Relaxed surfaces of SnZr9Te17 (P3m1)

Miller indices refer to the conventional cell with roughly a = 12.1 Å, c = 7.0 Å. A slab's termination, or an adsorbate's site, needn't be the most stable one. Unless it was free, the lattice is the bulk crystal's, which may come from another functional.

A (0001) slab (2 Sn, 34 Te and 18 Zr atoms), relaxed in r2SCAN with the first 27 atoms held:
54
Lattice="11.9746 0 0 -5.9873 10.3703 0 0 0 25.5868" pbc="T T F"
Te 5.987 1.131 6.264
Te 1.995 1.152 6.264
Te 9.979 1.152 6.264
Te 0 4.63 6.286
Te 3.973 4.62 6.264
Te 8.001 4.62 6.264
Te -1.977 8.055 6.286
Te 1.977 8.055 6.286
Te 5.987 8.066 6.264
Zr 0 2.331 8.007
Zr 3.995 2.306 8.025
Zr 7.98 2.306 8.025
Zr 5.987 5.758 8.025
Zr -3.968 9.205 8.007
Zr 3.968 9.205 8.007
Zr -2.005 5.756 8.088
Zr 2.005 5.756 8.088
Zr 0 9.229 8.088
Te 3.959 0.023 9.83
Te 8.015 0.023 9.83
Te 2 3.417 9.83
Te 9.975 3.417 9.83
Te 5.987 3.457 9.787
Te 0 6.914 9.844
Te 4.028 6.93 9.83
Te 7.947 6.93 9.83
Sn 0 0 9.976
Te 1.973 1.139 13.125
Te 10.001 1.139 13.125
Te 5.987 8.092 13.125
Te 5.987 1.129 13.16
Te 0 4.628 13.182
Te 3.971 4.621 13.16
Te 8.004 4.621 13.16
Te -1.979 8.056 13.182
Te 1.979 8.056 13.182
Zr 0 2.319 14.902
Zr 3.988 2.302 14.905
Zr 7.987 2.302 14.905
Zr 5.987 5.766 14.905
Zr -3.979 9.211 14.902
Zr 3.979 9.211 14.902
Zr -2.003 5.757 14.981
Zr 2.003 5.757 14.981
Zr 0 9.226 14.981
Te 3.952 0.025 16.721
Te 8.023 0.025 16.721
Te 1.998 3.41 16.721
Te 9.977 3.41 16.721
Te 5.987 3.457 16.676
Te 0 6.914 16.746
Te 4.033 6.935 16.721
Te 7.941 6.935 16.721
Sn 0 0 16.78

A (0001) slab with H added as an adsorbate (1 H, 2 Sn, 34 Te and 18 Zr atoms), relaxed in r2SCAN with the first 27 atoms held:
55
Lattice="11.9746 0 0 -5.9873 10.3703 0 0 0 25.5868" pbc="T T F"
Te 5.987 1.131 6.264
Te 1.995 1.152 6.264
Te 9.979 1.152 6.264
Te 0 4.63 6.286
Te 3.973 4.62 6.264
Te 8.001 4.62 6.264
Te -1.977 8.055 6.286
Te 1.977 8.055 6.286
Te 5.987 8.066 6.264
Zr 0 2.331 8.007
Zr 3.995 2.306 8.025
Zr 7.98 2.306 8.025
Zr 5.987 5.758 8.025
Zr -3.968 9.205 8.007
Zr 3.968 9.205 8.007
Zr -2.005 5.756 8.088
Zr 2.005 5.756 8.088
Zr 0 9.229 8.088
Te 3.959 0.023 9.83
Te 8.015 0.023 9.83
Te 2 3.417 9.83
Te 9.975 3.417 9.83
Te 5.987 3.457 9.787
Te 0 6.914 9.844
Te 4.028 6.93 9.83
Te 7.947 6.93 9.83
Sn 0 0 9.976
Te 1.975 1.141 13.148
Te 9.999 1.141 13.148
Te 5.987 8.089 13.148
Te 5.987 1.127 13.19
Te 3.97 4.622 13.19
Te 8.005 4.622 13.19
Te 0 4.677 13.198
Te -1.937 8.032 13.198
Te 1.937 8.032 13.198
Zr 4 2.31 14.934
Zr 7.974 2.31 14.934
Zr 0 2.385 14.858
Zr 5.987 5.751 14.934
Zr -3.922 9.178 14.858
Zr 3.922 9.178 14.858
Zr -2.006 5.755 15.028
Zr 2.006 5.755 15.028
Zr 0 9.23 15.028
Sn 0 0 16.727
Te 3.927 0.018 16.745
Te 8.048 0.018 16.745
Te 1.979 3.391 16.745
Te 9.995 3.391 16.745
Te 5.987 3.457 16.719
Te 4.04 6.961 16.745
Te 7.935 6.961 16.745
Te 0 6.914 16.787
H 0 0 18.442

A (0001) slab with H added as an adsorbate (1 H, 2 Sn, 34 Te and 18 Zr atoms), relaxed in r2SCAN with the first 27 atoms held:
55
Lattice="11.9746 0 0 -5.9873 10.3703 0 0 0 25.5868" pbc="T T F"
Te 5.987 1.131 6.264
Te 1.995 1.152 6.264
Te 9.979 1.152 6.264
Te 0 4.63 6.286
Te 3.973 4.62 6.264
Te 8.001 4.62 6.264
Te -1.977 8.055 6.286
Te 1.977 8.055 6.286
Te 5.987 8.066 6.264
Zr 0 2.331 8.007
Zr 3.995 2.306 8.025
Zr 7.98 2.306 8.025
Zr 5.987 5.758 8.025
Zr -3.968 9.205 8.007
Zr 3.968 9.205 8.007
Zr -2.005 5.756 8.088
Zr 2.005 5.756 8.088
Zr 0 9.229 8.088
Te 3.959 0.023 9.83
Te 8.015 0.023 9.83
Te 2 3.417 9.83
Te 9.975 3.417 9.83
Te 5.987 3.457 9.787
Te 0 6.914 9.844
Te 4.028 6.93 9.83
Te 7.947 6.93 9.83
Sn 0 0 9.976
Te 2.022 1.167 13.103
Te 1.808 7.957 13.106
Te 6 1.132 13.23
Te 10.024 1.181 13.15
Te 3.98 4.63 13.23
Te 8.029 4.635 13.223
Te 6.035 8.091 13.15
Te -0.031 4.554 13.298
Te -2.059 8.067 13.298
Zr 3.818 9.118 14.611
Zr 8.027 2.324 14.949
Zr 6.026 5.79 14.949
Zr 0.093 2.143 15.014
Zr 4.039 2.332 14.962
Zr 1.936 5.7 15.007
Zr -0.083 9.197 15.007
Zr -4.084 9.38 15.014
Zr -2.018 5.748 15.098
H 1.037 0.599 15.873
Te 6.017 3.474 16.734
Te 4.026 7.031 16.723
Te 2.115 10.341 16.723
Te 3.993 0.029 16.788
Te 10.045 3.323 16.79
Te 2.022 3.444 16.788
Te -0.015 6.905 16.818
Te 7.9 7.038 16.79
Sn 5.065 9.838 17.313

A (0001) slab with N added as an adsorbate (1 N, 2 Sn, 34 Te and 18 Zr atoms), relaxed in r2SCAN with the first 27 atoms held:
55
Lattice="11.9746 0 0 -5.9873 10.3703 0 0 0 25.5868" pbc="T T F"
Te 5.987 1.131 6.264
Te 1.995 1.152 6.264
Te 9.979 1.152 6.264
Te 0 4.63 6.286
Te 3.973 4.62 6.264
Te 8.001 4.62 6.264
Te -1.977 8.055 6.286
Te 1.977 8.055 6.286
Te 5.987 8.066 6.264
Zr 0 2.331 8.007
Zr 3.995 2.306 8.025
Zr 7.98 2.306 8.025
Zr 5.987 5.758 8.025
Zr -3.968 9.205 8.007
Zr 3.968 9.205 8.007
Zr -2.005 5.756 8.088
Zr 2.005 5.756 8.088
Zr 0 9.229 8.088
Te 3.959 0.023 9.83
Te 8.015 0.023 9.83
Te 2 3.417 9.83
Te 9.975 3.417 9.83
Te 5.987 3.457 9.787
Te 0 6.914 9.844
Te 4.028 6.93 9.83
Te 7.947 6.93 9.83
Sn 0 0 9.976
Te 2.015 1.136 13.093
Te 9.898 1.197 13.066
Te 6.01 8.054 13.093
Te 5.965 1.13 13.239
Te -0.019 4.587 13.244
Te 3.97 4.619 13.233
Te 7.99 4.635 13.239
Te 2.004 8.09 13.244
Te -2.071 8.107 13.289
Zr -0.003 2.079 14.897
Zr 7.973 2.309 14.946
Zr 4.183 9.33 14.897
Zr 3.958 2.293 14.986
Zr -1.992 5.812 14.97
Zr 1.982 5.767 14.986
Zr 5.979 5.794 14.986
Zr -0.042 9.188 14.97
Zr -4.312 9.401 15.06
N 11.882 0.051 15.716
Te 1.898 3.388 16.733
Te 5.964 3.468 16.738
Te 4.001 7.03 16.733
Te 8.101 0.023 16.814
Te 10.016 3.339 16.814
Te -0.019 6.922 16.783
Te -4.026 6.985 16.753
Te -2.077 10.361 16.752
Sn 11.011 0.553 17.686

A (0001) slab (2 Sn, 34 Te and 18 Zr atoms), relaxed in r2SCAN with the first 27 atoms held:
54
Lattice="11.9746 0 0 -5.9873 10.3703 0 0 0 25.5868" pbc="T T F"
Te 5.987 1.131 6.264
Te 1.995 1.152 6.264
Te 9.979 1.152 6.264
Te 0 4.63 6.286
Te 3.973 4.62 6.264
Te 8.001 4.62 6.264
Te -1.977 8.055 6.286
Te 1.977 8.055 6.286
Te 5.987 8.066 6.264
Zr 0 2.331 8.007
Zr 3.995 2.306 8.025
Zr 7.98 2.306 8.025
Zr 5.987 5.758 8.025
Zr -3.968 9.205 8.007
Zr 3.968 9.205 8.007
Zr -2.005 5.756 8.088
Zr 2.005 5.756 8.088
Zr 0 9.229 8.088
Te 3.959 0.023 9.83
Te 8.015 0.023 9.83
Te 2 3.417 9.83
Te 9.975 3.417 9.83
Te 5.987 3.457 9.787
Te 0 6.914 9.844
Te 4.028 6.93 9.83
Te 7.947 6.93 9.83
Sn 0 0 9.976
Te 9.966 1.16 13.09
Te 1.967 1.088 13.202
Te 5.989 1.129 13.198
Te 3.984 4.614 13.213
Te 8.005 4.62 13.198
Te 0.003 4.676 13.177
Te -1.898 8.01 13.176
Te 1.939 8.031 13.177
Te 6.029 8.124 13.202
Zr -0.011 2.372 14.795
Zr 3.928 9.194 14.795
Zr 8.004 2.293 14.92
Zr -3.781 9.097 14.871
Zr 4.005 2.305 14.957
Zr -1.978 5.708 15.018
Zr 5.994 5.75 14.957
Zr 0.056 9.23 15.018
Zr 2.008 5.755 15.051
Te 1.925 3.356 16.727
Te 5.993 3.454 16.727
Te -3.991 6.948 16.748
Te 4.044 7.025 16.727
Te -2.025 10.354 16.748
Te 8.061 0.023 16.816
Te 9.999 3.379 16.816
Te 0.013 6.906 16.789
Sn 10.996 0.566 17.294
